Relaxed point defects in SbNbO4 (Pna21)

Each is one defect in a periodic cell, named by the atoms that it adds and removes. Nearby atoms may have rearranged, and its site needn't be the most stable one. Unless it was free, the lattice is the bulk crystal's, which may come from another functional.

One interstitial Sb atom (Nb16O64Sb17, charge +3), loosely relaxed in r2SCAN:
97
Lattice="-11.1338 0 0 -5.5669 9.8597 0 0 0 -11.9161" pbc="T T T"
Sb -8.538 2.366 -11.9
Sb -11.188 0.372 -11.806
Sb -10.056 7.491 -11.234
O -3.704 5.691 -10.753
O -3.843 0.764 -10.686
O -9.377 0.928 -10.668
O -6.644 1.685 -10.702
O -6.387 6.531 -10.725
O -11.854 6.704 -10.706
O -1.033 1.622 -10.631
O -9.303 5.792 -10.58
O -7.575 8.78 -9.466
O -10.256 3.462 -9.371
O -4.753 3.454 -9.44
O -13.081 3.862 -9.398
O -7.505 3.901 -9.41
O -15.889 8.497 -9.436
O -13.073 8.851 -9.379
O -10.318 8.324 -9.337
Nb -3.451 4.908 -9.022
Nb -6.152 7.31 -8.996
Nb -8.932 0.054 -8.933
Nb -3.368 0.063 -8.9
Nb -6.188 2.356 -8.912
Nb -11.699 2.451 -8.895
Nb -8.893 5.002 -8.892
Nb -11.88 7.23 -8.701
O -5.195 0.902 -8.194
O -5.142 5.883 -8.2
O -13.55 6.398 -8.217
O -10.76 0.933 -8.085
O -7.976 1.545 -8.136
O -2.392 1.492 -8.125
O -10.752 5.83 -8.09
O -7.899 6.46 -8.102
O -6.374 3.245 -6.99
O -11.944 3.269 -6.972
O -9.154 4.104 -6.952
O -3.606 4.086 -7.012
O -6.362 8.263 -7.014
O -9.174 9.027 -6.97
O -14.721 9.092 -6.985
O -11.968 8.18 -6.905
Sb -2.587 2.649 -6.056
Sb -16.489 9.76 -6.138
Sb -8.11 2.641 -6.032
Sb -10.9 4.708 -5.996
Sb -5.339 4.7 -6.038
Sb -8.062 7.607 -6.044
Sb -10.896 9.62 -5.951
Sb -13.807 7.67 -5.879
O -12.94 4.045 -4.758
O -15.672 8.279 -4.77
O -7.377 9.066 -4.752
O -10.174 3.286 -4.705
O -4.602 3.303 -4.748
O -7.373 4.063 -4.748
O -10.184 8.246 -4.669
O -12.964 9.044 -4.692
O -6.36 6.298 -3.654
O -3.618 5.957 -3.561
O -3.672 1.037 -3.54
O -6.423 1.401 -3.451
O -9.186 6.004 -3.479
O -12.019 6.349 -3.503
O -9.183 1.056 -3.375
O -0.795 1.396 -3.362
Nb -2.198 0.057 -3.095
Nb -13.364 4.78 -3.058
Nb -4.943 7.371 -3.134
Nb -10.44 2.516 -2.984
Nb -5.027 2.545 -3.016
Nb -7.764 4.882 -3.05
Nb -10.598 7.397 -2.978
Nb -13.312 9.759 -2.922
O -3.232 3.388 -2.246
O -8.787 3.497 -2.173
O -11.595 3.991 -2.185
O -6.011 3.974 -2.199
O -14.389 8.335 -2.19
O -8.76 8.372 -2.171
O -6.162 8.621 -2.165
O -11.597 8.875 -2.131
O -7.391 5.89 -1.178
O -13.213 5.69 -1.064
O -10.517 6.397 -1.08
O -4.769 6.51 -1.09
O -1.958 0.75 -1.009
O -7.602 0.883 -1.017
O -4.783 1.623 -1.048
O -10.327 1.827 -0.942
Sb -7.448 7.846 -0.714
Sb -11.529 4.876 -0.298
Sb -5.794 5.057 -0.111
Sb -14.22 7.159 -0.138
Sb -5.888 0.297 -0.048
Sb -3.025 2.14 -0.031

One interstitial Sb atom (Nb16O64Sb17, charge +4, atomic moments summing to 0.8 μB), loosely relaxed in r2SCAN:
97
Lattice="-11.1338 0 0 -5.5669 9.8597 0 0 0 -11.9161" pbc="T T T"
Sb -8.533 2.328 -11.897
Sb -11.204 0.36 -11.79
Sb -10.094 7.496 -11.203
O -3.73 5.686 -10.764
O -6.403 6.669 -10.838
O -3.85 0.766 -10.697
O -9.387 0.904 -10.664
O -6.622 1.613 -10.705
O -11.861 6.693 -10.69
O -1.036 1.629 -10.629
O -9.277 5.836 -10.578
O -4.747 3.423 -9.456
O -7.577 8.797 -9.472
O -10.251 3.477 -9.392
O -13.076 3.869 -9.426
O -7.491 3.903 -9.436
O -10.308 8.331 -9.382
O -15.885 8.505 -9.422
O -13.063 8.853 -9.373
Nb -3.467 4.874 -9.05
Nb -6.156 7.333 -9.011
Nb -8.923 0.049 -8.926
Nb -3.367 0.081 -8.896
Nb -6.196 2.332 -8.927
Nb -11.686 2.462 -8.895
Nb -8.879 4.998 -8.895
Nb -11.911 7.217 -8.664
O -5.17 5.876 -8.272
O -5.198 0.89 -8.191
O -13.553 6.382 -8.227
O -10.754 0.948 -8.081
O -2.393 1.509 -8.133
O -7.976 1.556 -8.143
O -10.736 5.847 -8.095
O -7.889 6.46 -8.114
O -6.374 3.238 -7.002
O -11.947 3.29 -6.985
O -9.15 4.102 -6.963
O -3.613 4.094 -7.027
O -6.358 8.267 -7.028
O -9.171 9.028 -6.978
O -14.719 9.104 -6.973
O -11.966 8.181 -6.9
Sb -2.585 2.665 -6.06
Sb -5.349 4.698 -6.054
Sb -8.053 7.606 -6.053
Sb -16.491 9.768 -6.136
Sb -8.108 2.635 -6.043
Sb -10.892 4.709 -5.989
Sb -10.891 9.629 -5.955
Sb -13.825 7.679 -5.853
O -4.61 3.314 -4.756
O -12.932 4.061 -4.759
O -7.381 4.065 -4.756
O -15.673 8.287 -4.75
O -10.179 3.279 -4.701
O -10.18 8.253 -4.669
O -12.95 9.036 -4.678
O -7.364 9.049 -4.733
O -6.37 6.294 -3.653
O -3.618 5.964 -3.568
O -3.664 1.041 -3.54
O -12.022 6.37 -3.48
O -9.176 1.056 -3.367
O -6.422 1.406 -3.437
O -9.201 5.999 -3.444
O -0.788 1.379 -3.332
Nb -2.199 0.055 -3.086
Nb -13.356 4.787 -3.055
Nb -7.767 4.87 -3.055
Nb -4.95 7.351 -3.121
Nb -10.437 2.52 -2.975
Nb -5.026 2.555 -3.024
Nb -10.59 7.416 -2.985
Nb -13.319 9.756 -2.918
O -3.229 3.396 -2.258
O -8.782 3.482 -2.166
O -11.582 4.003 -2.176
O -6.014 3.979 -2.187
O -14.397 8.335 -2.181
O -8.784 8.38 -2.162
O -6.198 8.561 -2.068
O -11.586 8.899 -2.097
O -7.404 5.895 -1.18
O -4.767 1.623 -1.057
O -13.199 5.69 -1.055
O -4.741 6.464 -1.12
O -1.965 0.72 -0.985
O -7.581 0.838 -0.995
O -10.507 6.451 -1.038
O -10.32 1.791 -0.94
Sb -7.514 7.814 -0.69
Sb -11.523 4.884 -0.282
Sb -5.838 0.275 -0.094
Sb -5.801 5.069 -0.112
Sb -14.227 7.156 -0.147
Sb -3.009 2.141 -0.022

One interstitial Sb atom (Nb16O64Sb17, charge +2, atomic moments summing to 0.8 μB), loosely relaxed in r2SCAN:
97
Lattice="-11.1338 0 0 -5.5669 9.8597 0 0 0 -11.9161" pbc="T T T"
Sb -8.55 2.376 -11.914
Sb -11.197 0.36 -11.836
Sb -10.043 7.518 -11.294
O -3.833 0.763 -10.69
O -9.362 0.933 -10.669
O -6.64 1.72 -10.713
O -3.707 5.712 -10.738
O -6.418 6.504 -10.712
O -11.892 6.668 -10.708
O -1.031 1.611 -10.634
O -9.343 5.808 -10.573
O -7.586 8.773 -9.474
O -10.266 3.461 -9.378
O -4.758 3.483 -9.422
O -13.084 3.867 -9.392
O -7.525 3.903 -9.406
O -10.325 8.315 -9.356
O -15.902 8.494 -9.446
O -13.087 8.837 -9.379
Nb -3.423 4.944 -8.994
Nb -6.156 7.31 -8.984
Nb -8.936 0.06 -8.936
Nb -3.379 0.062 -8.902
Nb -11.7 2.436 -8.898
Nb -6.186 2.38 -8.925
Nb -8.916 5.014 -8.899
Nb -11.866 7.217 -8.756
O -5.199 0.902 -8.216
O -5.156 5.888 -8.187
O -10.755 0.933 -8.096
O -7.971 1.538 -8.128
O -2.393 1.485 -8.127
O -10.764 5.806 -8.081
O -13.588 6.412 -8.146
O -7.914 6.464 -8.096
O -11.943 3.263 -6.973
O -6.376 3.25 -6.987
O -9.154 4.101 -6.955
O -3.609 4.078 -7.004
O -6.373 8.264 -7.018
O -9.194 9.016 -6.985
O -14.728 9.072 -6.994
O -11.986 8.161 -6.904
Sb -8.075 7.611 -6.051
Sb -16.478 9.732 -6.105
Sb -8.109 2.644 -6.033
Sb -2.58 2.646 -6.047
Sb -10.901 4.713 -6.008
Sb -5.34 4.694 -6.021
Sb -10.931 9.604 -5.973
Sb -13.796 7.631 -5.916
O -12.934 4.046 -4.76
O -15.685 8.269 -4.786
O -7.386 9.083 -4.778
O -10.165 3.293 -4.708
O -4.599 3.287 -4.747
O -7.365 4.069 -4.746
O -10.182 8.257 -4.672
O -12.972 9.03 -4.702
O -3.593 5.973 -3.578
O -6.345 6.29 -3.617
O -3.656 1.028 -3.497
O -6.416 1.39 -3.457
O -9.175 6.002 -3.474
O -11.993 6.354 -3.497
O -9.196 1.043 -3.38
O -0.804 1.417 -3.374
Nb -2.174 0.03 -3.083
Nb -13.364 4.801 -3.063
Nb -4.944 7.405 -3.107
Nb -10.449 2.528 -2.986
Nb -5.011 2.529 -3.011
Nb -7.747 4.886 -3.039
Nb -10.576 7.409 -2.978
Nb -13.314 9.761 -2.944
O -3.231 3.405 -2.251
O -8.774 3.484 -2.179
O -11.587 4.001 -2.183
O -6.002 3.952 -2.192
O -14.36 8.323 -2.184
O -8.716 8.349 -2.162
O -6.105 8.702 -2.239
O -11.585 8.881 -2.125
O -13.218 5.698 -1.062
O -7.384 5.851 -1.148
O -10.51 6.385 -1.085
O -4.769 6.528 -1.078
O -1.949 0.761 -1.004
O -7.619 0.899 -1.035
O -4.775 1.621 -1.045
O -10.338 1.842 -0.949
Sb -7.446 7.797 -0.613
Sb -11.539 4.887 -0.281
Sb -5.913 0.303 -0.058
Sb -5.764 5.049 -0.101
Sb -14.208 7.175 -0.125
Sb -3.022 2.143 -0.027

O in place of one Nb atom (Nb15O65Sb16, charge +1), loosely relaxed in r2SCAN:
96
Lattice="-11.1338 0 0 -5.5669 9.8597 0 0 0 -11.9161" pbc="T T T"
Sb -5.731 5.202 -11.838
O -9.331 0.701 -10.873
O -9.432 5.742 -10.769
O -3.749 5.711 -10.773
O -12.249 6.717 -10.843
O -3.81 0.904 -10.703
O -6.582 1.598 -10.658
O -0.999 1.666 -10.73
O -13.411 8.811 -10.657
O -6.781 6.29 -10.553
O -4.847 8.054 -9.991
O -14.214 9.733 -9.95
O -4.765 3.549 -9.581
O -10.531 8.65 -9.515
O -7.594 8.808 -9.496
O -10.371 3.578 -9.398
O -7.699 3.637 -9.29
O -13.127 3.907 -9.344
Nb -3.393 0.069 -8.957
Nb -11.732 2.394 -8.985
Nb -6.093 2.479 -8.987
Nb -8.937 5.037 -9.015
Nb -3.389 5.043 -8.909
Nb -11.778 7.389 -8.93
Nb -6.11 7.382 -8.948
O -10.742 6.017 -8.353
O -13.561 6.561 -8.366
O -10.783 0.958 -8.211
O -2.431 1.526 -8.174
O -5.157 5.849 -8.15
O -7.988 6.414 -8.179
O -5.232 1.039 -8.129
O -12.029 8.283 -7.1
O -6.351 8.344 -7.125
O -14.792 8.727 -7.104
O -9.196 9.029 -7.06
O -11.96 3.241 -6.961
O -6.497 3.27 -6.97
O -3.617 4.062 -7.033
O -9.28 4.284 -7
Sb -10.53 0.127 -6.417
O -8.51 1.267 -6.405
Sb -7.98 7.697 -6.095
Sb -2.581 2.595 -6.047
Sb -5.333 4.673 -5.998
Sb -10.957 9.609 -6.009
Sb -8.266 3.039 -5.945
Sb -11.09 4.69 -5.874
Sb -13.803 7.623 -5.866
O -9.999 3.289 -4.776
O -4.527 3.26 -4.777
O -12.879 4.05 -4.76
O -10.165 8.17 -4.801
O -7.268 4.055 -4.674
O -12.848 8.976 -4.683
O -7.394 9.069 -4.737
O -15.387 8.231 -4.499
O -3.58 1.034 -3.469
O -6.373 1.364 -3.453
O -9.099 5.94 -3.492
O -11.887 6.268 -3.501
O -6.321 6.402 -3.465
O -11.915 1.474 -3.417
O -9.109 1.012 -3.345
O -3.569 5.963 -3.304
Nb -10.498 7.444 -3.05
Nb -4.941 2.5 -3.001
Nb -13.288 4.84 -2.967
Nb -7.732 9.756 -3.022
Nb -10.501 2.487 -2.879
Nb -7.696 4.912 -2.868
Nb -4.929 7.494 -2.914
Nb -13.244 9.772 -2.929
O -5.901 3.98 -2.285
O -3.127 3.375 -2.224
O -11.476 3.984 -2.188
O -8.731 8.311 -2.212
O -11.495 8.848 -2.232
O -5.945 8.974 -2.179
O -8.679 3.431 -2.146
O -14.211 8.361 -1.735
O -7.407 0.885 -1.057
O -13.108 5.797 -1.054
O -10.291 6.543 -1.072
O -1.998 0.842 -1.042
O -10.298 1.662 -0.986
O -4.735 1.711 -1.03
O -7.489 5.785 -1.035
O -4.776 6.735 -0.864
Sb -0.294 0.183 -0.067
Sb -8.454 2.264 -0.077
Sb -2.984 2.297 -0.073
Sb -8.589 7.184 -0.072
Sb -5.681 0.245 0.001
Sb -11.362 5.195 -0.035
Sb -14.113 7.167 -0.004

O in place of one Nb atom (Nb15O65Sb16, charge +3), loosely relaxed in r2SCAN:
96
Lattice="-11.1338 0 0 -5.5669 9.8597 0 0 0 -11.9161" pbc="T T T"
Sb -5.681 0.271 -11.842
Sb -14.236 7.153 -11.84
O -9.342 0.712 -10.81
O -3.769 0.861 -10.775
O -3.714 5.54 -10.806
O -12.277 6.681 -10.836
O -9.484 5.721 -10.732
O -13.418 8.795 -10.686
O -6.824 6.184 -10.597
O -0.849 1.504 -10.481
O -6.579 1.594 -10.546
O -4.775 7.899 -10.264
O -14.227 9.677 -9.94
O -10.525 8.602 -9.553
O -7.499 8.771 -9.514
O -4.83 3.468 -9.296
O -7.712 3.687 -9.307
O -13.08 3.798 -9.287
O -10.359 3.441 -9.162
Nb -6.087 7.283 -9.175
Nb -3.379 0.035 -9.063
Nb -9.021 4.951 -9
Nb -11.806 7.34 -8.978
Nb -3.375 4.945 -8.943
Nb -6.219 2.384 -8.764
Nb -11.796 2.302 -8.741
O -13.605 6.556 -8.429
O -10.793 6.001 -8.285
O -2.522 1.477 -8.19
O -5.109 5.931 -8.185
O -8.049 6.43 -8.159
O -5.185 0.92 -8.09
O -11.125 0.985 -7.384
O -6.404 8.075 -7.161
O -12.115 8.359 -7.152
O -9.232 8.908 -7.163
O -7.735 1.591 -7.139
O -6.348 3.66 -6.977
O -14.865 9.01 -6.955
O -12.033 3.378 -6.898
O -3.526 4.235 -6.948
O -9.204 4.352 -6.943
Sb -8.173 7.44 -6.335
Sb -10.909 9.662 -6.159
Sb -5.432 9.383 -6.124
Sb -8.074 3.078 -6.041
Sb -5.189 4.937 -5.998
Sb -13.765 7.722 -5.975
Sb -2.631 2.721 -5.906
Sb -10.987 4.648 -5.799
O -7.096 9.358 -5.024
O -9.844 3.124 -4.857
O -10.209 8.15 -4.882
O -4.486 3.398 -4.741
O -12.854 4.069 -4.66
O -15.714 8.303 -4.66
O -7.209 4.035 -4.626
O -12.991 8.954 -4.602
O -3.521 1.138 -3.507
O -6.381 1.413 -3.461
O -11.839 1.533 -3.524
O -9.158 5.888 -3.515
O -11.913 6.325 -3.479
O -3.553 6.077 -3.442
O -9.123 0.953 -3.292
O -6.357 6.418 -3.332
Nb -2.099 0.002 -3.088
Nb -10.488 7.492 -3.115
Nb -4.97 2.552 -3.026
Nb -13.305 4.941 -2.952
Nb -10.438 2.509 -2.873
Nb -7.744 4.89 -2.904
Nb -4.952 7.497 -2.863
Nb -13.222 9.77 -2.863
O -8.646 8.372 -2.479
O -5.927 9.007 -2.28
O -11.444 4.019 -2.237
O -5.887 4.021 -2.196
O -11.455 8.879 -2.24
O -8.645 3.394 -2.133
O -3.149 3.457 -2.15
O -14.299 8.351 -1.683
O -1.94 0.902 -1.125
O -4.74 1.736 -1.05
O -13.149 5.848 -1.058
O -10.284 6.566 -1.093
O -7.401 0.901 -1.006
O -7.543 5.685 -1.016
O -10.303 1.725 -0.943
O -4.834 6.616 -0.896
Sb -3.006 2.347 -0.204
Sb -5.792 5.023 -0.058
Sb -11.41 5.205 -0.11
Sb -0.241 0.237 -0.014
Sb -8.437 2.268 -0.013
Sb -8.606 7.09 -0.031

O in place of one Nb atom (Nb15O65Sb16, charge -1), loosely relaxed in r2SCAN:
96
Lattice="-11.1338 0 0 -5.5669 9.8597 0 0 0 -11.9161" pbc="T T T"
Sb -5.828 5.134 -11.886
Sb -8.585 7.103 -11.897
Sb -14.217 7.151 -11.863
O -9.349 0.729 -10.89
O -3.742 5.641 -10.755
O -12.26 6.688 -10.791
O -13.422 8.84 -10.754
O -3.78 0.836 -10.729
O -6.518 1.574 -10.653
O -0.988 1.677 -10.702
O -9.469 5.754 -10.662
O -6.786 6.392 -10.627
O -4.772 8.008 -10.067
O -14.213 9.734 -10.014
O -7.475 3.925 -9.495
O -7.538 8.807 -9.451
O -10.524 8.564 -9.441
O -10.252 3.464 -9.337
O -4.754 3.548 -9.329
O -13.046 3.927 -9.289
Nb -3.402 0.066 -8.98
Nb -6.085 7.38 -9.025
Nb -6.245 2.301 -8.886
Nb -11.703 2.37 -8.941
Nb -3.445 4.916 -8.913
Nb -8.87 4.967 -8.941
Nb -11.782 7.25 -8.897
O -13.583 6.591 -8.351
O -2.441 1.512 -8.202
O -10.761 5.901 -8.225
O -10.89 0.882 -8.123
O -5.121 0.956 -8.094
O -5.134 5.966 -8.126
O -7.972 6.441 -8.132
O -7.802 1.772 -7.953
O -12.022 8.261 -7.064
O -6.33 8.291 -7.063
O -9.134 4.126 -6.965
O -14.716 9.004 -7.013
O -9.165 8.971 -7.033
O -11.908 3.225 -6.917
O -6.271 3.423 -6.945
O -3.517 4.216 -6.915
Sb -16.343 9.821 -6.318
Sb -7.985 2.662 -6.115
Sb -8.012 7.608 -6.086
Sb -10.885 9.583 -6.055
Sb -2.56 2.706 -5.984
Sb -13.798 7.659 -5.971
Sb -10.881 4.653 -5.93
Sb -5.304 4.804 -5.913
O -10.192 8.14 -4.787
O -7.433 9.049 -4.753
O -4.541 3.334 -4.703
O -12.918 4.095 -4.704
O -7.246 4.209 -4.726
O -10.137 3.336 -4.636
O -15.594 8.214 -4.593
O -12.952 8.966 -4.649
O -3.609 1.062 -3.471
O -0.839 1.478 -3.454
O -6.414 1.392 -3.448
O -9.146 5.941 -3.441
O -11.925 6.292 -3.435
O -9.199 0.959 -3.305
O -3.593 6 -3.311
O -6.37 6.411 -3.335
Nb -4.97 2.508 -2.984
Nb -13.315 4.858 -2.953
Nb -7.71 4.857 -2.988
Nb -10.515 7.442 -3.009
Nb -7.754 9.767 -3.028
Nb -10.56 2.529 -2.937
Nb -4.945 7.525 -2.919
Nb -13.288 9.777 -2.921
O -8.694 3.362 -2.157
O -3.177 3.405 -2.163
O -5.944 3.965 -2.197
O -8.767 8.355 -2.233
O -11.531 8.861 -2.212
O -5.976 9.001 -2.187
O -11.554 3.977 -2.114
O -14.296 8.355 -1.756
O -7.435 0.894 -1.055
O -2.001 0.883 -1.05
O -10.331 1.697 -0.964
O -4.751 1.686 -1.026
O -7.561 5.69 -0.994
O -13.15 5.824 -1.014
O -10.323 6.54 -1.03
O -4.831 6.68 -0.859
Sb -8.513 2.323 -0.17
Sb -0.296 0.222 -0.056
Sb -3.022 2.3 -0.079
Sb -5.725 0.219 -0.006
Sb -11.414 5.193 -0.023

O in place of one Nb atom (Nb15O65Sb16, charge -3), loosely relaxed in r2SCAN:
96
Lattice="-11.1338 0 0 -5.5669 9.8597 0 0 0 -11.9161" pbc="T T T"
Sb -5.798 0.195 -11.878
Sb -8.602 7.11 -11.889
Sb -14.218 7.18 -11.83
O -9.179 0.512 -10.918
O -3.786 0.834 -10.716
O -0.929 1.637 -10.679
O -6.504 1.716 -10.746
O -3.789 5.643 -10.715
O -9.431 5.731 -10.677
O -6.734 6.462 -10.662
O -12.195 6.578 -10.738
O -12.954 8.997 -10.227
O -8.386 0.073 -9.757
O -4.726 8.105 -9.845
O -7.495 3.971 -9.456
O -10.348 8.453 -9.446
O -7.502 8.843 -9.444
O -10.264 3.455 -9.31
O -4.759 3.542 -9.267
O -13.064 3.919 -9.306
Nb -3.392 0.07 -8.976
Nb -11.794 7.324 -8.974
Nb -6.089 7.383 -8.997
Nb -11.721 2.35 -8.909
Nb -6.271 2.328 -8.893
Nb -3.436 4.942 -8.929
Nb -8.932 4.983 -8.921
O -13.584 6.587 -8.26
O -5.171 0.927 -8.186
O -2.457 1.532 -8.185
O -10.799 5.932 -8.247
O -10.919 0.902 -8.057
O -5.157 5.935 -8.073
O -8.024 6.463 -8.117
O -7.815 1.823 -7.929
O -12.013 8.304 -7.104
O -6.367 8.28 -7.05
O -14.732 8.998 -7.04
O -9.177 9.002 -7.018
O -11.935 3.262 -6.91
O -6.257 3.41 -6.92
O -9.158 4.154 -6.933
O -3.506 4.235 -6.892
Sb -16.343 9.758 -6.244
Sb -8.006 2.683 -6.092
Sb -13.747 7.63 -6.101
Sb -8.064 7.6 -6.099
Sb -10.928 9.608 -6.026
Sb -2.57 2.732 -5.936
Sb -10.919 4.682 -5.922
Sb -5.28 4.823 -5.944
O -10.233 8.152 -4.793
O -12.935 9.043 -4.789
O -4.503 3.357 -4.694
O -12.889 4.099 -4.678
O -7.292 4.186 -4.723
O -15.729 8.161 -4.729
O -7.463 9.035 -4.748
O -10.18 3.346 -4.643
O -3.6 1.067 -3.474
O -6.374 1.439 -3.537
O -9.188 5.941 -3.471
O -9.165 1.057 -3.433
O -0.836 1.447 -3.423
O -3.641 5.935 -3.379
O -11.954 6.302 -3.412
O -6.433 6.389 -3.38
Nb -4.983 2.518 -2.982
Nb -7.755 4.85 -2.994
Nb -10.53 7.45 -2.999
Nb -4.981 7.498 -3.003
Nb -13.317 9.77 -3.018
Nb -7.76 9.767 -3.029
Nb -10.536 2.512 -2.94
Nb -13.337 4.874 -2.915
O -11.558 8.883 -2.276
O -8.734 3.387 -2.151
O -5.968 3.975 -2.197
O -14.342 8.379 -2.228
O -8.792 8.352 -2.23
O -5.993 8.955 -2.196
O -3.159 3.382 -2.143
O -11.535 3.95 -2.112
O -7.448 0.856 -1.1
O -2.001 0.833 -1.02
O -10.307 1.582 -0.971
O -4.759 1.667 -1.046
O -13.145 5.727 -1.01
O -7.593 5.71 -1.009
O -10.349 6.544 -1.026
O -4.84 6.605 -0.977
Sb -8.527 2.189 -0.056
Sb -3.05 2.271 -0.105
Sb -0.29 0.172 -0.035
Sb -11.409 5.132 -0.048
Sb -5.842 5.149 -0.03

O in place of one Nb atom (Nb15O65Sb16, charge -5), loosely relaxed in r2SCAN:
96
Lattice="-11.1338 0 0 -5.5669 9.8597 0 0 0 -11.9161" pbc="T T T"
Sb -5.829 0.213 -11.903
Sb -10.989 0.176 -11.609
O -9.379 0.904 -10.757
O -9.422 5.723 -10.751
O -12.193 6.423 -10.75
O -3.814 0.907 -10.664
O -6.594 1.645 -10.703
O -3.838 5.672 -10.737
O -6.695 6.555 -10.711
O -0.986 1.537 -10.638
O -12.877 8.782 -10.322
O -4.919 8.475 -9.872
O -7.607 3.942 -9.451
O -10.327 3.477 -9.369
O -13.134 3.845 -9.39
O -10.278 8.444 -9.432
O -7.56 8.918 -9.377
O -4.864 3.598 -9.294
Nb -11.885 7.486 -9.033
Nb -6.127 7.459 -8.988
Nb -3.46 0.118 -8.925
Nb -11.703 2.352 -8.894
Nb -6.389 2.361 -8.891
Nb -3.458 4.911 -8.945
Nb -9.028 5.102 -8.897
O -12.898 9.192 -8.94
O -10.747 5.95 -8.262
O -5.182 1.008 -8.153
O -5.099 6.075 -8.181
O -13.545 6.478 -8.241
O -7.958 6.501 -8.221
O -2.465 1.584 -8.088
O -10.897 0.941 -8
O -7.902 1.808 -7.919
O -11.962 3.315 -6.974
O -9.172 4.177 -6.957
O -6.376 8.322 -7.021
O -14.705 8.952 -7.014
O -9.194 9.084 -6.959
O -6.317 3.411 -6.934
O -3.57 4.167 -6.938
O -11.902 8.101 -6.926
Sb -16.296 9.738 -6.195
Sb -8.066 2.696 -6.086
Sb -2.559 2.672 -6.058
Sb -13.737 7.553 -6.085
Sb -8.078 7.716 -5.989
Sb -10.981 9.59 -5.982
Sb -10.93 4.712 -5.947
Sb -5.34 4.761 -5.877
O -12.91 4.1 -4.757
O -7.285 4.225 -4.782
O -15.71 8.147 -4.755
O -10.198 3.305 -4.727
O -4.59 3.32 -4.694
O -10.167 8.221 -4.73
O -12.939 8.99 -4.748
O -7.459 9.081 -4.702
O -9.199 0.992 -3.47
O -6.416 1.416 -3.472
O -3.61 5.914 -3.454
O -9.186 5.974 -3.521
O -11.968 6.333 -3.462
O -6.385 6.351 -3.489
O -3.659 1.021 -3.441
O -0.879 1.454 -3.442
Nb -10.556 2.49 -2.959
Nb -4.991 2.5 -2.954
Nb -13.326 4.823 -2.992
Nb -7.753 4.881 -3.017
Nb -10.549 7.44 -2.982
Nb -4.971 7.481 -3.025
Nb -13.337 9.76 -3.003
Nb -7.768 9.796 -2.895
O -8.734 3.42 -2.32
O -6.004 8.881 -2.299
O -3.177 3.372 -2.214
O -11.527 3.977 -2.235
O -5.987 3.974 -2.218
O -14.327 8.321 -2.23
O -8.79 8.307 -2.194
O -11.563 8.875 -2.235
O -10.312 1.714 -1.056
O -7.579 5.768 -1.06
O -10.352 6.531 -1.05
O -7.537 0.782 -1.037
O -2.093 0.768 -1.041
O -4.806 1.723 -0.998
O -13.114 5.649 -1.048
O -4.798 6.534 -1.04
Sb -2.991 2.206 -0.086
Sb -8.571 2.232 -0.006
Sb -11.338 5.087 -0.024
Sb -5.851 5.169 -0.008
Sb -14.141 7.071 -0.02
Sb -8.609 7.157 -0.017

O in place of one Nb atom (Nb15O65Sb16, charge +2, atomic moments summing to 0.9 μB), loosely relaxed in r2SCAN:
96
Lattice="-11.1338 0 0 -5.5669 9.8597 0 0 0 -11.9161" pbc="T T T"
Sb -5.663 0.266 -11.856
Sb -5.677 5.202 -11.798
O -9.361 0.61 -11.001
O -12.217 6.705 -10.871
O -9.426 5.741 -10.791
O -3.847 0.982 -10.654
O -0.961 1.55 -10.696
O -3.764 5.841 -10.721
O -13.483 8.698 -10.664
O -6.583 1.581 -10.612
O -6.811 6.199 -10.517
O -5.358 8.425 -10.325
O -14.342 9.645 -10.019
O -4.837 3.655 -9.579
O -10.663 8.784 -9.515
O -7.827 8.754 -9.486
O -10.405 3.641 -9.412
O -13.172 3.881 -9.44
O -7.754 3.599 -9.267
Nb -11.725 2.423 -8.978
Nb -6.114 2.509 -8.982
Nb -8.915 5.064 -9.042
Nb -6.217 7.447 -8.993
Nb -3.475 0.122 -8.898
Nb -3.385 5.045 -8.892
Nb -11.791 7.421 -8.931
O -10.665 6.11 -8.385
O -5.073 6.094 -8.275
O -13.495 6.512 -8.312
O -10.731 1.031 -8.201
O -2.406 1.55 -8.153
O -7.918 6.428 -8.189
O -5.226 1.125 -8.062
O -6.409 8.418 -7.19
O -12.037 8.285 -7.079
O -14.801 8.728 -7.119
O -11.978 3.296 -7.003
O -6.52 3.301 -6.968
O -3.652 4.071 -7.048
O -9.285 4.323 -7.013
O -9.223 9.073 -7.016
Sb -10.501 0.157 -6.421
O -8.517 1.276 -6.381
Sb -2.577 2.591 -6.103
Sb -7.983 7.736 -6.084
Sb -8.283 3.063 -5.965
Sb -5.362 4.629 -5.905
Sb -11.101 4.723 -5.88
Sb -13.803 7.617 -5.885
Sb -10.992 9.611 -5.948
O -4.525 3.238 -4.757
O -10.008 3.296 -4.795
O -12.866 4.045 -4.785
O -10.14 8.17 -4.779
O -7.25 4.036 -4.671
O -12.845 8.959 -4.679
O -7.321 9.019 -4.675
O -15.392 8.233 -4.479
O -6.321 1.317 -3.453
O -9.086 5.889 -3.508
O -11.868 6.239 -3.526
O -6.296 6.367 -3.455
O -3.55 0.963 -3.432
O -11.898 1.417 -3.369
O -9.087 1.001 -3.336
O -3.549 5.947 -3.302
Nb -4.902 2.478 -2.957
Nb -13.259 4.808 -2.989
Nb -10.491 7.418 -3.043
Nb -7.705 9.718 -2.972
Nb -10.489 2.468 -2.913
Nb -7.674 4.916 -2.852
Nb -4.893 7.46 -2.906
Nb -13.201 9.78 -2.925
O -3.09 3.333 -2.258
O -5.894 3.926 -2.283
O -11.453 3.96 -2.225
O -8.698 8.235 -2.193
O -11.482 8.803 -2.225
O -8.653 3.398 -2.107
O -5.897 8.918 -2.027
O -14.158 8.328 -1.731
O -7.378 0.903 -1.059
O -13.068 5.727 -1.064
O -10.265 6.506 -1.087
O -1.979 0.715 -0.952
O -10.295 1.67 -0.989
O -4.694 1.706 -1.007
O -7.457 5.772 -1.034
O -4.719 6.698 -0.879
Sb -8.471 2.302 -0.169
Sb -14.038 7.12 -0.07
Sb -8.57 7.195 -0.119
Sb -0.193 0.142 -0.01
Sb -2.924 2.246 -0.046
Sb -11.31 5.165 -0.016
